Relaxed structures: P4mm BaTiO3(110) on Fm-3m ZrO2(110)

3 cells of BaTiO3(110) on 4 of ZrO2(110), with [1-11] along [1-10]; the film is strained by +4.3% and +2.7% in the plane and −0.5% along its normal. The learned potential PET-MAD placed the film on the substrate, for up to three pairs of terminations. DFT then relaxed up to 6 Å on each side of the interface, with the rest of the substrate held and the rest of the film rigid, and the same atoms of each slab alone.

The interface (21 Ba, 151 O, 21 Ti and 44 Zr atoms), relaxed in r2SCAN+rVV10:
237
Lattice="7.1852 0 0 0 10.1614 0 0 0 53.76" pbc="T T F"
O 1.797 1.227 7.407
O 5.389 1.227 7.407
O 1.796 3.863 7.406
O 5.388 3.863 7.406
O 1.797 6.308 7.407
O 5.389 6.308 7.407
O 1.796 8.944 7.406
O 5.388 8.944 7.406
Zr 0.001 5.079 7.67
Zr 3.593 5.079 7.67
Zr 0.001 10.16 7.67
Zr 3.593 10.16 7.67
Zr 1.798 2.539 9.06
Zr 5.391 2.539 9.06
Zr 1.798 7.62 9.06
Zr 5.391 7.62 9.06
O 0.001 1.272 9.243
O 3.593 1.272 9.243
O 0.002 3.796 9.242
O 3.594 3.796 9.242
O 0.001 6.353 9.243
O 3.593 6.353 9.243
O 0.002 8.877 9.242
O 3.594 8.877 9.242
O 1.797 1.271 11.037
O 5.39 1.271 11.037
O 1.797 3.819 11.037
O 5.389 3.819 11.037
O 1.797 6.352 11.037
O 5.39 6.352 11.037
O 1.797 8.9 11.037
O 5.389 8.9 11.037
Zr 0 0 11.11
Zr 3.592 0 11.11
Zr 0 5.081 11.11
Zr 3.592 5.081 11.11
O 0 1.27 12.825
O 3.593 1.27 12.825
Zr 1.796 2.54 12.825
Zr 5.389 2.54 12.825
O 0 3.811 12.825
O 3.593 3.811 12.825
O 0 6.351 12.825
O 3.593 6.351 12.825
Zr 1.796 7.621 12.825
Zr 5.389 7.621 12.825
O 0 8.891 12.825
O 3.593 8.891 12.825
Zr 0 0 14.622
Zr 3.593 0 14.622
O 1.796 1.27 14.622
O 5.389 1.27 14.622
O 1.796 3.811 14.622
O 5.389 3.811 14.622
Zr 0 5.081 14.622
Zr 3.593 5.081 14.622
O 1.796 6.351 14.622
O 5.389 6.351 14.622
O 1.796 8.891 14.622
O 5.389 8.891 14.622
O 0 1.27 16.418
O 3.593 1.27 16.418
Zr 1.796 2.54 16.418
Zr 5.389 2.54 16.418
O 0 3.811 16.418
O 3.593 3.811 16.418
O 0 6.351 16.418
O 3.593 6.351 16.418
Zr 1.796 7.621 16.418
Zr 5.389 7.621 16.418
O 0 8.891 16.418
O 3.593 8.891 16.418
Zr 0 0 18.214
Zr 3.593 0 18.214
O 1.796 1.27 18.214
O 5.389 1.27 18.214
O 1.796 3.811 18.214
O 5.389 3.811 18.214
Zr 0 5.081 18.214
Zr 3.593 5.081 18.214
O 1.796 6.351 18.214
O 5.389 6.351 18.214
O 1.796 8.891 18.214
O 5.389 8.891 18.214
O 0 1.27 20.011
O 3.593 1.27 20.011
Zr 1.796 2.54 20.011
Zr 5.389 2.54 20.011
O 0 3.811 20.011
O 3.593 3.811 20.011
O 0 6.351 20.011
O 3.593 6.351 20.011
Zr 1.796 7.621 20.011
Zr 5.389 7.621 20.011
O 0 8.891 20.011
O 3.593 8.891 20.011
O 1.818 1.038 21.619
O 1.821 6.105 21.609
Zr 3.529 10.123 21.733
O 5.421 3.67 21.771
Zr 0.018 5.111 21.811
Zr 3.584 5.062 21.812
O 5.443 8.738 21.781
Zr 0.026 10.142 21.765
O 5.332 1.124 21.869
O 5.36 6.203 21.903
O 1.706 8.705 21.866
O 1.793 3.634 22.017
O 0.122 1.401 23.443
Zr 5.403 2.452 23.504
O 0.184 6.504 23.515
O 3.612 9.047 23.494
O 3.396 6.541 23.607
O 3.45 1.452 23.66
Zr 5.335 7.713 23.68
O 7.069 9.02 23.713
O 3.879 3.975 23.842
Zr 1.777 7.845 23.806
O 6.989 3.906 23.863
Zr 1.746 2.682 23.954
O 5.428 6.148 25.091
Zr 7.183 0.095 25.331
Zr 3.614 0.175 25.294
O 5.532 1.44 25.334
Zr 0.088 5.298 25.33
Zr 3.476 5.404 25.328
O 1.888 9.128 25.375
O 1.873 4.048 25.495
O 5.069 8.89 25.453
O 1.494 1.452 25.639
O 1.714 6.538 25.676
O 6.578 4.479 27.104
O 3.791 0.694 27.252
O 4.042 5.755 27.281
O 6.872 9.546 27.253
Ba 6.417 1.951 28.17
Ba 4.295 8.468 28.225
Ti 5.47 5.329 28.43
O 4.013 3.171 28.516
Ba 1.836 5.029 28.494
O 6.49 6.825 28.507
Ti 3.083 1.626 28.683
Ti 0.544 8.767 28.666
O 1.816 10.019 28.754
O 1.613 2.478 29.675
O 1.834 7.49 29.719
O 6.53 4.215 29.847
O 4.193 5.91 29.933
O 4.194 0.836 29.951
O 6.577 9.3 29.958
Ti 3.018 6.977 31.141
Ti 0.509 3.533 31.186
O 1.697 4.916 31.213
O 4.126 8.412 31.203
Ba 1.787 0.077 31.347
Ti 5.397 0.189 31.32
O 6.508 1.621 31.27
Ba 4.17 3.519 31.264
Ba 6.584 6.816 31.282
O 6.604 4.15 32.606
O 1.813 7.565 32.559
O 4.241 0.768 32.663
O 1.846 2.455 32.651
O 4.228 5.886 32.694
O 6.592 9.287 32.686
Ba 6.567 1.77 34.045
Ti 2.938 1.882 34.046
O 4.154 3.282 34.045
Ba 1.776 5.158 34.045
Ti 5.333 5.269 34.046
O 6.549 6.669 34.045
Ba 4.172 8.545 34.045
Ti 0.542 8.656 34.046
O 1.759 10.056 34.045
O 1.837 2.473 35.421
O 4.232 5.86 35.421
O 6.627 9.247 35.421
O 4.231 0.779 35.468
O 6.626 4.166 35.468
O 1.836 7.553 35.468
Ba 1.776 0.077 36.841
Ti 5.333 0.188 36.843
O 6.549 1.589 36.841
Ba 4.172 3.464 36.841
Ti 0.542 3.575 36.843
O 1.759 4.976 36.841
Ba 6.567 6.851 36.841
Ti 2.938 6.963 36.843
O 4.154 8.363 36.841
O 4.232 0.779 38.217
O 6.627 4.166 38.217
O 1.837 7.554 38.217
O 1.836 2.473 38.265
O 4.231 5.86 38.265
O 6.626 9.247 38.265
Ba 6.567 1.77 39.637
Ti 2.938 1.882 39.639
O 4.154 3.282 39.637
Ba 1.776 5.158 39.637
Ti 5.333 5.269 39.639
O 6.549 6.669 39.637
Ba 4.172 8.545 39.637
Ti 0.542 8.656 39.639
O 1.759 10.056 39.637
O 1.837 2.473 41.014
O 4.232 5.86 41.014
O 6.627 9.247 41.014
O 4.231 0.779 41.061
O 6.626 4.166 41.061
O 1.836 7.553 41.061
Ba 1.8 0.065 42.395
Ba 4.195 3.452 42.395
Ba 6.59 6.839 42.395
Ti 5.346 0.192 42.47
O 6.519 1.604 42.466
Ti 0.556 3.579 42.47
O 1.729 4.991 42.466
Ti 2.951 6.966 42.47
O 4.124 8.378 42.466
O 1.834 2.48 43.698
O 4.229 5.867 43.698
O 6.624 9.254 43.698
O 4.301 0.708 43.932
O 6.696 4.095 43.932
O 1.906 7.482 43.932
Ti 2.829 1.942 45.118
Ti 5.224 5.33 45.118
Ti 0.434 8.717 45.118
O 4.205 3.252 45.17
O 6.6 6.639 45.17
O 1.81 10.027 45.17
Ba 6.613 1.738 45.323
Ba 1.823 5.125 45.323
Ba 4.218 8.512 45.323
O 1.757 2.536 46.346
O 4.152 5.923 46.346
O 6.547 9.31 46.346

The strained slab of P4mm BaTiO3(110) alone (21 Ba, 63 O and 21 Ti atoms), relaxed in r2SCAN+rVV10:
105
Lattice="7.1852 0 0 0 10.1614 0 0 0 33.6" pbc="T T F"
O 4.575 5.55 7.249
O 1.363 2.636 7.343
O 6.423 9.45 7.382
Ba 2.144 5.028 8.25
Ba 6.245 1.815 8.313
Ti 2.423 1.792 8.443
O 3.866 2.892 8.447
Ba 4.148 8.556 8.449
O 1.853 10.015 8.372
O 6.788 6.909 8.513
Ti 0.35 8.775 8.524
Ti 5.573 5.511 8.647
O 6.638 4.168 9.633
O 2.007 7.513 9.784
O 4.264 0.573 9.87
O 4.32 5.944 9.909
O 1.625 2.363 9.998
O 6.691 9.31 10.022
O 1.747 4.933 11.138
O 6.436 1.668 11.244
Ba 4.137 3.402 11.219
Ti 0.545 3.553 11.179
Ti 3.007 6.964 11.228
Ba 1.803 0.048 11.309
Ti 5.34 0.186 11.274
Ba 6.666 6.874 11.341
O 4.201 8.348 11.287
O 6.608 4.198 12.536
O 4.181 0.784 12.648
O 1.835 7.544 12.595
O 1.815 2.499 12.697
O 4.224 5.834 12.687
O 6.626 9.263 12.712
Ba 6.57 1.767 14.052
Ti 2.941 1.878 14.054
O 4.157 3.278 14.052
Ba 1.78 5.154 14.052
Ti 5.336 5.265 14.054
O 6.552 6.665 14.052
Ba 4.175 8.541 14.052
Ti 0.546 8.652 14.054
O 1.762 10.053 14.052
O 1.84 2.469 15.428
O 4.235 5.856 15.428
O 6.63 9.243 15.428
O 4.234 0.775 15.476
O 6.629 4.162 15.476
O 1.839 7.55 15.476
Ba 1.78 0.073 16.848
O 6.552 1.585 16.848
Ba 4.175 3.46 16.848
O 1.762 4.972 16.848
Ba 6.57 6.847 16.848
O 4.157 8.359 16.848
Ti 5.336 0.184 16.85
Ti 0.546 3.572 16.85
Ti 2.941 6.959 16.85
O 4.235 0.775 18.225
O 6.63 4.162 18.225
O 1.84 7.55 18.225
O 1.839 2.469 18.272
O 4.234 5.856 18.272
O 6.629 9.243 18.272
Ba 6.57 1.767 19.645
Ti 2.941 1.878 19.646
O 4.157 3.278 19.645
Ba 1.78 5.154 19.645
Ti 5.336 5.265 19.646
O 6.552 6.665 19.645
Ba 4.175 8.541 19.645
Ti 0.546 8.652 19.646
O 1.762 10.053 19.645
O 1.84 2.469 21.021
O 4.235 5.856 21.021
O 6.63 9.243 21.021
O 4.234 0.775 21.068
O 6.629 4.162 21.068
O 1.839 7.55 21.068
Ba 1.803 0.061 22.402
Ba 4.198 3.448 22.402
Ba 6.593 6.835 22.402
Ti 5.349 0.188 22.477
O 6.522 1.6 22.473
Ti 0.559 3.575 22.477
O 1.732 4.987 22.473
Ti 2.954 6.962 22.477
O 4.127 8.374 22.473
O 1.837 2.476 23.706
O 4.232 5.863 23.706
O 6.627 9.25 23.706
O 4.304 0.704 23.939
O 6.7 4.091 23.939
O 1.909 7.479 23.939
Ti 2.832 1.939 25.126
Ti 5.227 5.326 25.126
Ti 0.437 8.713 25.126
O 4.208 3.248 25.177
O 6.604 6.636 25.177
O 1.813 10.023 25.177
Ba 6.616 1.734 25.331
Ba 1.826 5.122 25.331
Ba 4.221 8.509 25.331
O 1.76 2.532 26.353
O 4.155 5.919 26.353
O 6.55 9.306 26.353
